Relaxed crystal structures

PrZrCl7 (P42/mmc), relaxed in r2SCAN+rVV10:
{"group": "P4_2/mmc", "cell": {"a": 7.85, "c": 10.854}, "sites": [["Pr", "2a", 0, 0, 0], ["Zr", "2c", 0, 0.5, 0], ["Cl", "2e", 0, 0, 0.25], ["Cl", "4i", 0, 0.5, 0.2208], ["Cl", "8q", 0.2274, 0.2715, 0]]}

PrZrCl7 (P21), relaxed in r2SCAN+rVV10:
{"group": "P2_1", "cell": {"a": 7.134, "b": 6.894, "c": 10.326, "beta": 104.14}, "sites": [["Pr", "2a", 0.1518, 0.25, 0.1873], ["Zr", "2a", 0.685, 0.7296, 0.276], ["Cl", "2a", 0.6333, 0.6947, 0.0349], ["Cl", "2a", 0.6976, 0.719, 0.5157], ["Cl", "2a", 0.8651, 0.0365, 0.2994], ["Cl", "2a", 0.3668, 0.8972, 0.243], ["Cl", "2a", 0.5269, 0.4051, 0.2687], ["Cl", "2a", 0.9974, 0.5528, 0.3233], ["Cl", "2a", 0.9013, 0.074, -0.0211]]}

PrZrCl7 (P21/c), relaxed in r2SCAN+rVV10:
{"group": "P2_1/c", "cell": {"a": 6.345, "b": 12.514, "c": 14.57, "beta": 111.5}, "sites": [["Pr", "4e", 0.1456, 0.9154, 0.1413], ["Zr", "4e", 0.7081, 0.7124, 0.2101], ["Cl", "4e", 0.1025, 0.7724, 0.2956], ["Cl", "4e", 0.7562, 0.7813, 0.0593], ["Cl", "4e", 0.3037, 0.7028, 0.1029], ["Cl", "4e", 0.6107, 0.8889, 0.2658], ["Cl", "4e", 0.6238, 0.6224, 0.3414], ["Cl", "4e", 0.8447, 0.535, 0.1829], ["Cl", "4e", 0.7978, 0.058, 0.0382]]}

PrZrCl7 (P-1), relaxed in r2SCAN+rVV10:
{"group": "P-1", "cell": {"a": 8.149, "b": 8.733, "c": 28.146, "alpha": 85.07, "beta": 86.67, "gamma": 89.01}, "sites": [["Pr", "2i", -0.019, 0.2232, 0.0982], ["Pr", "2i", 0.4808, 0.2231, 0.0983], ["Pr", "2i", 0.2291, 0.7211, 0.1057], ["Pr", "2i", 0.7293, 0.7215, 0.1042], ["Zr", "2i", 0.1423, 0.1495, 0.4114], ["Zr", "2i", 0.6423, 0.6492, 0.4113], ["Zr", "2i", 0.911, 0.923, 0.3212], ["Zr", "2i", 0.4088, 0.425, 0.3211], ["Cl", "2i", 0.2444, 0.2421, 0.0294], ["Cl", "2i", 0.7442, 0.2421, 0.0297], ["Cl", "2i", -0.0368, 0.702, 0.1727], ["Cl", "2i", 0.4681, 0.704, 0.1728], ["Cl", "2i", -0.0097, 0.5471, 0.0592], ["Cl", "2i", 0.4873, 0.5471, 0.0593], ["Cl", "2i", -0.0106, 0.9203, 0.0592], ["Cl", "2i", 0.4862, 0.9204, 0.0592], ["Cl", "2i", 0.222, 0.3927, 0.1461], ["Cl", "2i", 0.7223, 0.3932, 0.1452], ["Cl", "2i", 0.2212, 0.0274, 0.1459], ["Cl", "2i", 0.7215, 0.0271, 0.1448], ["Cl", "2i", 0.1043, 0.8774, 0.395], ["Cl", "2i", 0.6036, 0.3777, 0.3946], ["Cl", "2i", 0.9475, 0.1952, 0.3379], ["Cl", "2i", 0.4479, 0.6963, 0.3378], ["Cl", "2i", 0.3654, 0.1438, 0.3378], ["Cl", "2i", 0.8659, 0.6425, 0.3378], ["Cl", "2i", 0.6876, 0.9298, 0.3948], ["Cl", "2i", 0.1868, 0.4304, 0.3949], ["Cl", "2i", 0.3486, 0.0946, 0.4641], ["Cl", "2i", 0.8485, 0.5941, 0.4641], ["Cl", "2i", 0.7043, 0.9758, 0.2684], ["Cl", "2i", 0.2015, 0.478, 0.2685], ["Cl", "2i", 0.9154, 0.1753, 0.4642], ["Cl", "2i", 0.4155, 0.6752, 0.4641], ["Cl", "2i", 0.139, 0.9003, 0.2686], ["Cl", "2i", 0.6353, 0.4, 0.2681]]}

PrZrCl7 (C2/m), relaxed in r2SCAN+rVV10:
{"group": "C2/m", "cell": {"a": 6.428, "b": 24.432, "c": 6.471, "beta": 89.22}, "sites": [["Pr", "4g", 0, 0.1893, 0], ["Zr", "4h", 0, 0.0801, 0.5], ["Cl", "8j", 0.2034, 0.0846, 0.1775], ["Cl", "8j", 0.7539, 0.1413, 0.3394], ["Cl", "4i", 0.2231, 0, 0.6262], ["Cl", "8j", 0.3355, 0.2228, 0.2279]]}

PrZrCl7 (P-1), relaxed in r2SCAN+rVV10:
{"group": "P-1", "cell": {"a": 7.397, "b": 8.525, "c": 31.694, "alpha": 95.04, "beta": 95.82, "gamma": 90.25}, "sites": [["Pr", "2i", 0.0593, 0.1628, 0.1319], ["Pr", "2i", 0.0664, 0.6799, 0.1421], ["Pr", "2i", 0.5334, 0.3994, 0.0693], ["Pr", "2i", 0.5345, 0.8956, 0.0679], ["Zr", "2i", 0.0257, 0.4764, 0.2628], ["Zr", "2i", 0.7533, 0.7939, 0.3276], ["Zr", "2i", 0.1174, 0.0774, 0.3957], ["Zr", "2i", 0.8182, 0.3587, 0.4655], ["Cl", "2i", 0.2654, 0.1443, 0.0597], ["Cl", "2i", 0.2685, 0.6457, 0.0653], ["Cl", "2i", 0.6679, 0.1343, 0.017], ["Cl", "2i", 0.6653, 0.6279, 0.017], ["Cl", "2i", 0.6638, 0.1628, 0.1238], ["Cl", "2i", 0.6682, 0.6712, 0.1278], ["Cl", "2i", 0.3282, 0.4148, 0.1467], ["Cl", "2i", 0.3376, 0.9295, 0.1457], ["Cl", "2i", 0.912, 0.4204, 0.1838], ["Cl", "2i", 0.9507, 0.9604, 0.1878], ["Cl", "2i", 0.9303, 0.4098, 0.0796], ["Cl", "2i", 0.9331, 0.8932, 0.0771], ["Cl", "2i", 0.7897, 0.3035, 0.2732], ["Cl", "2i", 0.8461, 0.8788, 0.4043], ["Cl", "2i", 0.2615, 0.2948, 0.2626], ["Cl", "2i", 0.3243, 0.8789, 0.4094], ["Cl", "2i", 0.215, 0.678, 0.2313], ["Cl", "2i", 0.312, 0.2764, 0.381], ["Cl", "2i", 0.7689, 0.698, 0.252], ["Cl", "2i", 0.841, 0.2772, 0.3886], ["Cl", "2i", 0.0511, 0.6042, 0.3359], ["Cl", "2i", 0.0972, 0.1608, 0.4727], ["Cl", "2i", 0.5408, 0.9854, 0.3122], ["Cl", "2i", 0.6119, 0.5585, 0.453], ["Cl", "2i", 0.5662, 0.5902, 0.3424], ["Cl", "2i", 0.6237, 0.1574, 0.4784], ["Cl", "2i", 0.0236, 0.9917, 0.319], ["Cl", "2i", 0.0889, 0.5598, 0.4576]]}

PrZrCl7 (P-1), relaxed in r2SCAN+rVV10:
{"group": "P-1", "cell": {"a": 10.293, "b": 9.756, "c": 6.166, "alpha": 77.49, "beta": 112.13, "gamma": 93.54}, "sites": [["Pr", "2i", 0.1382, 0.864, -0.0889], ["Zr", "1d", 0.5, 0, 0], ["Zr", "1c", 0, 0.5, 0], ["Cl", "2i", 0.0742, 0.9348, 0.3112], ["Cl", "2i", 0.2743, 0.1204, 0.7379], ["Cl", "2i", 0.3877, 0.9253, 0.2936], ["Cl", "2i", 0.3924, 0.7864, 0.8528], ["Cl", "2i", 0.8761, 0.7195, -0.0559], ["Cl", "2i", 1.0673, 0.6281, 0.6685], ["Cl", "2i", 0.2137, 0.6023, 0.2618]]}

PrZrCl7 (P-1), relaxed in r2SCAN+rVV10:
{"group": "P-1", "cell": {"a": 7.488, "b": 6.704, "c": 10.581, "alpha": 80.26, "beta": 97.56, "gamma": 90.32}, "sites": [["Pr", "2i", 0.7794, 0.87, 0.1026], ["Zr", "2i", 0.6561, 0.3155, 0.3207], ["Cl", "2i", 0.3845, 1.1799, 0.377], ["Cl", "2i", 0.5162, 0.6548, 0.2448], ["Cl", "2i", 0.5367, 0.2095, 0.0824], ["Cl", "2i", -0.0969, 0.4711, 0.1787], ["Cl", "2i", 0.2057, 0.6186, 0.4815], ["Cl", "2i", 0.8383, -0.0037, 0.3446], ["Cl", "2i", 0.856, 0.0563, 0.8635]]}

PrZrCl7 (Pc), relaxed in r2SCAN+rVV10:
{"group": "Pc", "cell": {"a": 7.263, "b": 13.757, "c": 12.124, "beta": 124.25}, "sites": [["Pr", "2a", 0, 0.1749, 0], ["Pr", "2a", 0.4966, 0.3179, 0.3722], ["Zr", "2a", 0.6377, 0.4163, 0.7486], ["Zr", "2a", 0.8747, 0.0842, 0.6293], ["Cl", "2a", 0.052, 0.2594, 0.2238], ["Cl", "2a", 0.1157, 0.2012, 0.8113], ["Cl", "2a", 0.2024, 0.001, 0.166], ["Cl", "2a", 0.3048, 0.3903, 0.5221], ["Cl", "2a", 0.3916, 0.4761, 0.817], ["Cl", "2a", 0.4497, 0.2105, 0.1613], ["Cl", "2a", 0.4944, 0.1546, 0.5183], ["Cl", "2a", 0.57, 0.2489, 0.7971], ["Cl", "2a", 0.6679, 0.0646, 0.0051], ["Cl", "2a", 0.7389, 0.4113, 0.2749], ["Cl", "2a", 0.8265, 0.4008, 0.6292], ["Cl", "2a", 0.8476, 0.0148, 0.8079], ["Cl", "2a", 0.9034, 0.2001, 0.4834], ["Cl", "2a", 1.0058, 0.3875, 0.9607]]}

PrZrCl7 (P-1), relaxed in r2SCAN+rVV10:
{"group": "P-1", "cell": {"a": 8.45, "b": 8.471, "c": 34.968, "alpha": 88.84, "beta": 91.67, "gamma": 119.62}, "sites": [["Pr", "2i", 0.8812, 0.9974, 0.0619], ["Pr", "2i", 0.3808, 0.9967, 0.0615], ["Pr", "2i", 0.8815, 0.4938, 0.1252], ["Pr", "2i", 0.3926, 0.4933, 0.1255], ["Zr", "2i", 0.1703, 0.5469, 0.2344], ["Zr", "2i", 0.9772, 0.1248, 0.3057], ["Zr", "2i", 0.7844, 0.3105, 0.3847], ["Zr", "2i", 0.5992, 0.9074, 0.4609], ["Cl", "2i", 0.9953, 0.7305, 0.0561], ["Cl", "2i", 0.7722, 0.7652, 0.1312], ["Cl", "2i", 0.078, 0.3875, 0.074], ["Cl", "2i", 0.6885, 0.1022, 0.1145], ["Cl", "2i", 0.1911, 0.1013, 0.1147], ["Cl", "2i", 0.5792, 0.3918, 0.0718], ["Cl", "2i", 0.2695, 0.7564, 0.1283], ["Cl", "2i", 0.4996, 0.731, 0.0559], ["Cl", "2i", 0.2054, 0.1588, 0.0161], ["Cl", "2i", 0.572, 0.3507, 0.1714], ["Cl", "2i", 0.707, 0.1599, 0.0159], ["Cl", "2i", 0.062, 0.33, 0.1743], ["Cl", "2i", 1.009, 0.6805, 0.2017], ["Cl", "2i", 0.4617, 0.6729, 0.2036], ["Cl", "2i", 0.2736, 0.757, 0.2838], ["Cl", "2i", 0.2634, 0.3284, 0.2692], ["Cl", "2i", 0.8693, 0.314, 0.2623], ["Cl", "2i", 0.0785, 0.4071, 0.3526], ["Cl", "2i", 0.6872, 0.024, 0.3395], ["Cl", "2i", 0.1238, 0.0202, 0.3481], ["Cl", "2i", 0.8477, 0.883, 0.2635], ["Cl", "2i", 0.6537, 0.4262, 0.3411], ["Cl", "2i", 0.9073, 0.5447, 0.4292], ["Cl", "2i", 0.8916, 0.1174, 0.4294], ["Cl", "2i", 0.4926, 0.1017, 0.4166], ["Cl", "2i", 0.728, 0.7889, 0.5044], ["Cl", "2i", 0.4767, 0.6743, 0.4162], ["Cl", "2i", 0.3044, 0.8089, 0.4929]]}
